Relaxed surfaces of Sr5Al3F19 (I4/m)

Miller indices refer to the conventional cell with roughly a = 14.3 Å, c = 7.2 Å. A slab's termination, or an adsorbate's site, needn't be the most stable one. Unless it was free, the lattice is the bulk crystal's, which may come from another functional.

A (101) slab (12 Al, 76 F and 20 Sr atoms), relaxed in r2SCAN with the first 43 atoms held:
108
Lattice="10.56 0 0 1.2107 10.4903 0 0 0 29.1648" pbc="T T F"
F 8.87 6.534 12.141
F 9.599 0.027 12.296
Al 6.913 9.528 12.411
F 2.459 9.379 12.75
F 3.542 6.939 12.863
Al 0.611 0.544 12.975
Sr 4.226 2.335 12.967
Sr 6.491 5.785 12.989
F 1.089 6.003 13.017
F 6.088 0.638 13.099
Sr 10.243 8.105 13.194
F 5.268 9.513 13.165
F 10.477 2.15 13.349
Al 2.724 5.426 13.443
F 2.126 1.011 13.802
F 4.364 4.786 13.849
F 7.664 8.617 13.791
F 6.297 3.412 14.118
F 2.092 3.843 14.05
F 9.075 4.306 14.073
Sr 8.015 1.832 14.236
F 0 0 14.582
Sr 3.756 8.658 14.929
F 5.473 7.079 15.047
F 2.696 6.185 15.092
F 9.678 6.647 15.115
F 7.406 5.705 15.316
F 4.107 1.873 15.374
F 9.644 9.479 15.362
Al 9.047 5.064 15.722
F 1.294 8.34 15.816
F 6.503 0.978 16
Sr 1.528 2.385 15.971
F 10.681 4.488 16.148
F 5.683 9.852 16.065
Sr 5.28 4.706 16.176
Sr 7.544 8.156 16.198
Al 11.16 9.946 16.19
F 8.228 3.551 16.302
F 9.312 1.112 16.415
Al 4.857 0.963 16.754
F 2.172 10.463 16.869
F 2.901 3.956 17.024
F 1.788 6.307 8.199
F 2.9 2.441 8.36
F 10.173 8.079 8.42
F 7.936 9.709 8.823
Sr 5.074 1.02 9.014
F 0.419 1.2 8.971
F 5.989 3.349 9.015
F 1.885 8.804 9.279
F 2.757 0.118 9.381
Al 0.925 7.291 9.373
Sr 3.357 4.804 9.497
Al 1.926 1.7 9.696
F 8.717 3.236 9.665
F 4.838 6.663 9.688
Sr 10.21 10.444 9.711
F 10.289 5.965 9.779
Sr 8.203 7.388 9.871
F 1.296 3.317 10.151
F 7.016 1.528 10.367
Al 7.134 3.346 10.433
F 7.333 5.156 10.546
F 2.111 6.697 10.589
F 3.449 2.102 10.692
F 10.61 8.207 10.806
Sr 3.862 8.497 10.79
F 6.079 10.225 10.998
F 1.239 1.01 11.357
F 5.65 3.616 11.466
Sr 10.155 4.349 11.623
F 8.476 9.367 11.571
F 6.427 7.87 11.68
F 2.971 4.571 11.89
F 8.038 3.137 12.034
Sr 1.554 6.072 17.248
F 8.8 5.992 17.341
F 5.322 2.596 17.55
F 3.918 6.986 17.532
F 3.323 1.051 17.677
F 10.406 9.511 17.83
F 5.743 0.194 18.164
F 6.23 8.047 18.217
Sr 7.837 1.875 18.268
F 1.155 2.318 18.347
F 5.987 5.6 18.277
F 9.511 3.684 18.569
F 10.89 7.362 18.89
Al 4.961 6.93 19.009
Sr 3.587 3.252 19.348
F 1.32 4.579 19.275
Sr 1.607 0.197 19.491
Al 10.135 8.805 19.493
Al 10.796 3.202 19.736
Sr 8.115 5.357 19.679
F 3.92 5.693 19.713
F 4.224 8.483 19.652
F 6.799 3.377 19.783
F 9.032 10.183 19.767
F 9.934 1.608 19.858
F 8.791 7.833 20.095
Sr 6.575 9.464 20.152
F 3.831 0.797 20.356
F 6.123 6.975 20.425
F 11.482 9.347 20.384
F 1.6 2.505 20.72
F 9.905 4.119 20.945

A (001) slab (18 Al, 114 F and 30 Sr atoms), relaxed in r2SCAN:
162
Lattice="14.0519 0 0 0 14.0519 0 0 0 26.1594" pbc="T T F"
F 1.626 0.629 7.579
F 13.441 1.639 7.583
F 0.611 12.413 7.583
F 12.426 13.423 7.579
Al 0 0 7.704
Sr 0 7.026 7.809
F 1.164 4.676 8.203
F 12.888 9.376 8.203
F 3.402 6.019 8.28
F 10.65 8.033 8.28
F 8.963 3.988 8.442
F 12.472 5.234 8.396
F 1.58 8.818 8.396
F 5.089 10.064 8.442
F 10.317 1.524 8.457
F 3.735 12.528 8.457
F 7.78 1.796 9.144
F 6.271 12.256 9.144
F 3.408 3.531 9.249
F 10.644 10.521 9.249
Sr 13.26 3.202 9.433
Al 2.444 5.026 9.432
Al 11.608 9.026 9.432
Sr 0.792 10.85 9.433
F 0 0 9.475
Sr 3.15 0.634 9.529
Al 9.345 2.563 9.511
Sr 10.295 5.856 9.508
F 7.026 7.026 9.472
Sr 3.757 8.196 9.508
Al 4.707 11.489 9.511
Sr 10.902 13.418 9.529
Sr 6.061 3.552 9.613
Sr 7.991 10.5 9.613
F 5.347 1.296 9.682
F 1.446 6.633 9.694
F 12.606 7.419 9.694
F 8.705 12.756 9.682
F 10.852 3.458 9.974
F 3.199 10.594 9.974
F 1.245 4.324 10.664
F 3.513 5.672 10.726
F 10.539 8.38 10.726
F 12.807 9.728 10.664
F 9.612 1.228 10.801
F 8.378 3.522 10.778
F 5.674 10.53 10.778
F 4.44 12.824 10.801
Sr 7.026 0 11.048
F 12.367 0.633 11.221
F 0.633 1.673 11.18
Al 7.026 7.026 11.208
F 13.419 12.379 11.18
F 1.685 13.419 11.221
Al 0 0 11.293
F 6.286 5.393 11.367
F 8.672 6.283 11.399
F 5.38 7.769 11.399
F 7.765 8.659 11.367
Sr 0 7.026 11.491
F 3.398 1.546 11.844
F 12.715 3.452 11.847
F 11.317 5.655 11.803
F 2.735 8.397 11.803
F 1.337 10.6 11.847
F 10.654 12.506 11.844
F 5.666 2.916 11.854
F 8.386 11.136 11.854
F 0 0 13.08
F 5.419 0.717 13.08
Sr 10.46 1.026 13.08
F 8.02 1.652 13.08
Al 4.511 2.267 13.08
Sr 1.108 3.407 13.08
F 10.36 3.539 13.08
F 3.559 3.799 13.08
Sr 7.777 3.981 13.08
Al 11.861 4.47 13.08
F 13.433 5.383 13.08
F 1.676 6.01 13.08
Sr 4.023 6.272 13.08
F 7.026 7.026 13.08
Sr 10.029 7.78 13.08
F 12.375 8.042 13.08
F 0.619 8.669 13.08
Al 2.191 9.582 13.08
Sr 6.275 10.071 13.08
F 10.493 10.253 13.08
F 3.692 10.513 13.08
Sr 12.944 10.645 13.08
Al 9.541 11.785 13.08
F 6.032 12.4 13.08
Sr 3.592 13.026 13.08
F 8.633 13.335 13.08
F 3.398 1.546 14.315
F 5.666 2.916 14.306
F 12.715 3.452 14.312
F 1.337 10.6 14.312
F 8.386 11.136 14.306
F 10.654 12.506 14.315
F 11.317 5.655 14.357
F 2.735 8.397 14.357
Sr 0 7.026 14.669
F 6.286 5.393 14.792
F 8.672 6.283 14.76
F 5.38 7.769 14.76
F 7.765 8.659 14.792
Al 0 0 14.866
F 12.367 0.633 14.938
F 1.685 13.419 14.938
F 0.633 1.673 14.979
Al 7.026 7.026 14.952
F 13.419 12.379 14.979
Sr 7.026 0 15.112
F 9.612 1.228 15.358
F 8.378 3.522 15.382
F 3.513 5.672 15.433
F 10.539 8.38 15.433
F 5.674 10.53 15.382
F 4.44 12.824 15.358
F 1.245 4.324 15.495
F 12.807 9.728 15.495
F 10.852 3.458 16.186
F 3.199 10.594 16.186
F 5.347 1.296 16.477
Sr 6.061 3.552 16.546
F 1.446 6.633 16.466
F 12.606 7.419 16.466
Sr 7.991 10.5 16.546
F 8.705 12.756 16.477
Sr 3.15 0.634 16.631
Al 9.345 2.563 16.648
Al 4.707 11.489 16.648
Sr 10.902 13.418 16.631
F 0 0 16.685
Sr 13.26 3.202 16.727
Al 2.444 5.026 16.728
Sr 10.295 5.856 16.652
F 7.026 7.026 16.688
Sr 3.757 8.196 16.652
Al 11.608 9.026 16.728
Sr 0.792 10.85 16.727
F 3.408 3.531 16.91
F 10.644 10.521 16.91
F 7.78 1.796 17.016
F 6.271 12.256 17.016
F 10.317 1.524 17.702
F 8.963 3.988 17.717
F 5.089 10.064 17.717
F 3.735 12.528 17.702
F 12.472 5.234 17.763
F 1.58 8.818 17.763
F 3.402 6.019 17.88
F 10.65 8.033 17.88
F 1.164 4.676 17.956
F 12.888 9.376 17.956
Sr 0 7.026 18.35
Al 0 0 18.455
F 1.626 0.629 18.581
F 13.441 1.639 18.576
F 0.611 12.413 18.576
F 12.426 13.423 18.581

A (101) slab (12 Al, 76 F and 20 Sr atoms), relaxed in r2SCAN with the first 41 atoms held:
108
Lattice="10.56 0 0 1.2107 10.4903 0 0 0 27.7999" pbc="T T F"
F 6.449 4.376 11.632
F 8.388 8.36 11.787
Al 4.492 7.37 11.902
F 10.597 7.221 12.241
F 1.121 4.781 12.354
Sr 1.805 0.177 12.457
Sr 4.069 3.627 12.48
F 9.228 3.845 12.508
Al 9.96 8.877 12.465
F 4.877 8.971 12.59
Sr 7.821 5.947 12.685
F 2.847 7.355 12.655
F 9.266 10.482 12.839
Al 10.862 3.268 12.933
F 1.943 2.628 13.34
F 5.242 6.459 13.282
F 11.476 9.343 13.293
F 10.231 1.685 13.541
F 3.876 1.254 13.609
F 6.654 2.148 13.564
Sr 6.804 10.164 13.727
F 9.349 8.332 14.073
Sr 1.334 6.501 14.42
F 3.052 4.921 14.538
F 10.834 4.027 14.582
F 7.257 4.49 14.605
F 4.985 3.547 14.807
F 7.223 7.321 14.853
F 2.896 10.205 14.865
Al 6.626 2.906 15.213
F 9.432 6.182 15.307
Sr 9.667 0.228 15.462
F 5.292 9.31 15.491
F 8.26 2.33 15.639
F 3.261 7.694 15.556
Sr 2.859 2.548 15.667
Sr 5.123 5.998 15.689
Al 8.738 7.788 15.681
F 5.807 1.393 15.793
F 8.101 9.444 15.906
Al 3.647 9.295 16.245
F 0.43 0.165 7.836
F 5.771 7.834 8.099
F 7.823 6.269 8.335
F 3.43 6.507 8.442
Sr 3.729 8.981 8.375
F 9.716 9.506 8.431
F 3.48 1.182 8.474
F 10.034 3.787 8.612
F 10.345 6.211 8.594
F 6.134 0.703 9.021
Al 9.016 5.149 8.964
F 1.407 8.419 8.971
Sr 1.273 2.246 9.126
F 7.646 3.994 9.17
Sr 5.428 5.395 9.164
Al 11.202 10.009 9.201
Sr 7.614 8.696 9.284
F 9.368 1.135 9.627
F 2.471 4.125 9.77
Al 4.63 1.13 9.881
F 5.087 2.875 9.9
F 5.478 9.862 9.966
Sr 1.662 6.298 10.199
F 2.199 10.442 10.187
F 8.995 5.643 10.62
F 3.638 8.112 10.554
F 3.204 1.573 10.95
F 10.521 9.387 10.852
F 6.074 7.185 10.993
Sr 7.679 2.288 11.062
F 4.04 5.727 11.205
F 5.629 0.914 11.444
F 0.471 2.456 11.362
F 10.264 8.261 16.448
F 0.457 1.836 16.781
F 6.385 3.8 16.795
Sr 9.771 4.006 16.894
F 2.888 0.385 17.005
F 2.066 9.394 17.1
F 1.565 6.228 17.198
F 7.948 7.278 17.28
F 1.95 3.742 17.498
F 4.506 8.439 17.627
Sr 5.308 0.005 17.716
F 8.733 0.189 17.728
F 4.016 5.354 17.807
F 4.239 2.235 17.986
F 8.459 2.699 18.51
Al 2.269 5.195 18.528
F 7.862 5.215 18.556
Sr 11.196 8.305 18.798
Sr 1.871 1.444 18.981
Sr 5.662 3.763 19.008
Al 7.619 6.874 19.01
F 0.601 4.996 19.11
Al 8.571 1.081 19.21
F 6.869 8.467 19.163
F 6.793 1.26 19.433
F 2.549 6.711 19.514
F 3.782 0.054 19.696
F 3.079 4.108 19.742
F 9.103 7.224 19.744
F 10.153 1.535 19.812
F 2.428 9.571 19.838
F 6.148 6.285 19.872
Sr 4.394 8.276 19.939
F 9.84 10.072 20.107

A (121) slab (18 Al, 114 F and 30 Sr atoms), relaxed in r2SCAN with the first 62 atoms held:
162
Lattice="10.56 0 0 3.632 14.1632 0 0 0 29.4271" pbc="T T F"
Sr 6.436 13.904 11.942
Sr 8.755 1.983 12.028
F 13.686 13.633 12.046
F 10.855 3.541 12.179
F 2.505 2.32 12.286
F 2.421 4.795 12.421
F 2.338 7.27 12.555
F 4.548 6.049 12.662
Sr 6.647 7.607 12.813
F 5.349 10.12 12.795
Sr 4.966 3.003 12.935
Sr 12.599 9.849 12.899
F 7.743 12.024 13.18
F 10.148 10.581 13.413
F 6.684 1.539 13.541
F 8.509 6.032 13.458
Al 3.032 6.005 13.611
Sr 10.123 13.075 13.601
F 0.329 1.124 13.674
F 4.964 12.893 13.723
F 10.51 8.171 13.807
Al 13.89 13.599 13.844
F 8.617 0.191 13.919
F 3.906 0.721 13.903
F 8.103 9.23 13.941
F 8.874 3.479 13.97
F 13.071 11.987 14.008
F 6.479 4.56 14.127
F 12.02 5.848 14.45
F 3.669 4.627 14.557
Sr 0.893 3.289 14.734
Al 8.124 4.912 14.793
F 3.632 7.193 14.781
Al 9.7 9.473 14.769
Sr 6.371 11.096 14.828
F 3.595 9.758 15.004
F 5.804 8.537 15.112
F 11.345 9.825 15.435
F 5.575 0.031 15.642
F 4.753 2.398 15.554
F 9.721 5.155 15.621
F 8.95 10.907 15.591
Al 3.934 0.786 15.717
F 13.918 13.664 15.658
F 2.3 1.492 15.838
F 7.314 6.214 15.755
F 6.935 13.261 15.887
Sr 7.701 1.31 15.961
Al 4.232 8.38 15.95
F 11.14 12.846 16.02
F 7.676 3.804 16.148
F 9.315 8.353 16.104
F 10.081 2.361 16.381
Sr 12.858 11.382 16.626
Sr 5.225 4.536 16.662
Sr 11.176 6.778 16.749
F 1.915 4.265 16.767
F 2.716 8.336 16.899
F 4.926 7.115 17.007
F 4.843 9.59 17.141
F 4.759 12.065 17.275
F 6.969 10.844 17.383
F 10.587 2.302 7.74
F 2.238 1.044 7.92
F 3.778 13.635 8.028
F 3.005 4.658 8.074
F 5.628 7.494 8.227
F 8.037 5.663 8.544
Sr 6.028 12.343 8.486
F 5.976 1.093 8.6
Sr 4.096 2.623 8.592
Sr 10.243 4.542 8.595
F 2.261 7.865 8.726
Al 0.652 1.032 8.78
F 7.627 10.646 8.794
F 9.891 9.435 8.864
Sr 7.698 8.1 9.005
F 5.807 4.37 9.144
F 12.188 10.327 9.058
F 10.516 7.135 9.208
F 4.771 10.468 9.243
Al 11.449 8.753 9.252
F 10.165 12.745 9.346
F 8.269 3.301 9.362
F 7.754 13.696 9.401
Sr 4.072 6.378 9.492
F 9.797 1.04 9.849
F 1.359 2.549 9.881
Al 5.765 0.059 9.997
Al 7.348 4.689 9.989
Sr 12.632 12.662 9.956
F 5.109 14.141 10.01
F 11.788 5.033 10.352
F 3.519 3.819 10.588
F 6.624 6.241 10.647
F 7.31 0.434 10.85
F 8.954 5.134 10.78
F 6.597 9.286 10.845
F 4.837 1.441 10.853
Sr 8.939 10.805 10.923
F 6.051 11.739 10.917
F 11.392 8.807 10.999
Al 5.028 10.18 10.984
F 4.242 8.57 11.064
Al 1.855 3.604 11.235
F 8.734 8.177 11.327
F 3.481 11.027 11.322
F 6.875 3.712 11.441
F 8.926 13.267 11.484
F 11.289 11.741 11.673
Sr 10.453 6.628 11.922
Sr 0.741 0.527 17.501
F 4.149 0.816 17.527
Sr 7.421 7.832 17.49
Sr 9.108 12.393 17.55
F 6.467 2.682 17.886
F 8.796 1.141 18.06
F 10.909 10.741 18.24
F 9.285 6.282 18.266
Al 5.45 10.784 18.309
F 3.89 3.711 18.378
Sr 8.681 3.737 18.359
F 6.657 5.567 18.522
F 2.306 5.921 18.531
Al 2.169 4.109 18.589
F 1.825 2.293 18.757
F 11.218 8.232 18.933
F 8.833 9.229 18.853
F 13.14 13.076 18.868
F 10.563 13.872 18.946
F 10.955 4.309 18.966
F 3.815 10.549 19.058
F 6.068 9.336 19.193
Al 8.493 0.296 19.638
Sr 5.183 1.826 19.606
Sr 3.148 7.986 19.617
F 6.034 11.913 19.607
F 7.892 13.501 19.639
Al 10.406 9.712 19.662
F 10.114 1.114 20.037
F 7.622 1.734 20.239
F 4.971 6.523 20.213
Al 6.482 5.646 20.284
F 9.432 11.067 20.318
F 2.481 4.068 20.355
F 8.111 4.906 20.459
F 11.983 10.083 20.488
F 5.751 4.132 20.691
Sr 10.341 6.253 20.668
Al 6.653 13.275 20.812
F 7.254 7.149 20.858
Sr 3.163 11.709 21.026
F 9.781 8.689 21.072
Sr 7.408 9.75 21.121
F 4.957 13.507 21.134
F 12.148 13.542 21.141
Sr 1.128 2.384 21.238
F 3.262 0.825 21.287
F 1.847 7.116 21.256
F 4.985 10.243 21.627
F 10.557 4.221 21.913
F 7.239 12.183 21.958

A (110) slab (12 Al, 76 F and 20 Sr atoms), relaxed in r2SCAN with the first 55 atoms held:
108
Lattice="7.1511 0 0 3.5755 9.9362 0 0 0 34.5958" pbc="T T F"
Sr 7.151 8.312 12.227
F 5.901 6.021 12.903
F 8.401 6.021 12.903
Sr 3.576 6.731 13.238
F 1.855 0.707 13.291
F 5.296 0.707 13.291
Sr 3.576 2.705 13.308
Al 7.151 4.774 13.323
F 5.918 3.469 13.551
F 8.384 3.469 13.551
F 5.431 8.296 14.224
F 8.871 8.296 14.224
F 3.576 4.753 14.803
F 0 0 14.932
Al 1.771 0 14.932
F 3.576 0 14.932
Al 5.38 0 14.932
F 7.151 5.183 15.06
F 1.855 1.641 15.639
F 5.296 1.641 15.639
F 2.342 6.467 16.312
F 4.809 6.467 16.312
Al 3.576 5.162 16.54
Sr 7.151 3.205 16.625
Sr 7.151 7.232 16.555
F 5.431 9.229 16.572
F 8.871 9.229 16.572
F 2.325 3.915 16.96
F 4.826 3.915 16.96
Sr 3.576 1.624 17.636
F 7.151 5.406 18.014
Sr 3.576 8.243 18.136
F 3.576 5.638 18.283
F 1.233 1.381 18.401
F 5.918 1.381 18.401
F 5.901 7.908 18.846
F 8.401 7.908 18.846
F 7.151 3.352 19.229
F 3.576 3.083 19.462
F 3.576 0.129 19.684
Al 7.151 1.608 19.706
Sr 1.788 4.968 19.9
Sr 5.363 4.968 19.9
Al 7.151 8.328 20.094
F 3.576 9.807 20.115
F 3.576 6.854 20.337
F 7.151 6.585 20.57
F 1.25 2.028 20.953
F 5.901 2.028 20.953
F 5.918 8.556 21.399
F 8.384 8.556 21.399
F 3.576 4.298 21.516
Sr 3.576 1.693 21.663
F 7.151 4.53 21.785
Sr 3.576 8.312 22.163
F 7.151 5.938 8.038
F 3.576 5.545 8.119
Sr 7.151 1.039 8.18
F 2.347 1.015 8.47
F 4.804 1.015 8.47
Sr 7.151 8.284 8.503
F 4.802 8.443 8.928
F 9.5 8.443 8.928
F 7.151 3.18 9.044
F 3.576 3.217 9.095
Sr 1.808 4.973 9.605
Sr 5.343 4.973 9.605
Al 3.576 1.585 9.731
F 7.151 0.234 10.308
Al 3.576 8.356 10.259
F 3.576 6.604 10.418
F 7.151 6.85 10.369
F 7.151 9.842 10.386
F 2.282 2.062 10.925
F 4.869 2.062 10.925
F 7.151 4.272 11.513
F 4.82 8.376 11.557
F 9.482 8.376 11.557
F 3.576 4.54 11.819
Sr 7.151 1.867 11.987
F 2.304 6.081 22.739
F 4.847 6.081 22.739
Sr 7.151 6.902 23.148
F 1.873 0.708 23.249
F 5.279 0.708 23.249
Al 3.576 4.888 23.201
Sr 7.151 2.706 23.292
F 2.35 3.608 23.6
F 4.801 3.608 23.6
F 5.026 8.304 24.216
F 9.277 8.304 24.216
F 7.151 4.929 24.68
F 7.151 0.419 24.774
F 7.151 9.485 24.818
Al 1.817 0.02 24.938
Al 5.334 0.02 24.938
F 3.576 5.441 24.909
F 2.114 1.617 25.571
F 5.037 1.617 25.571
Sr 3.576 3.338 26.122
Sr 3.576 7.456 26.255
Al 7.151 5.188 26.42
F 5.895 6.44 26.514
F 8.407 6.44 26.514
F 5.11 9.259 26.513
F 9.192 9.259 26.513
F 5.874 4.056 26.9
F 8.428 4.056 26.9
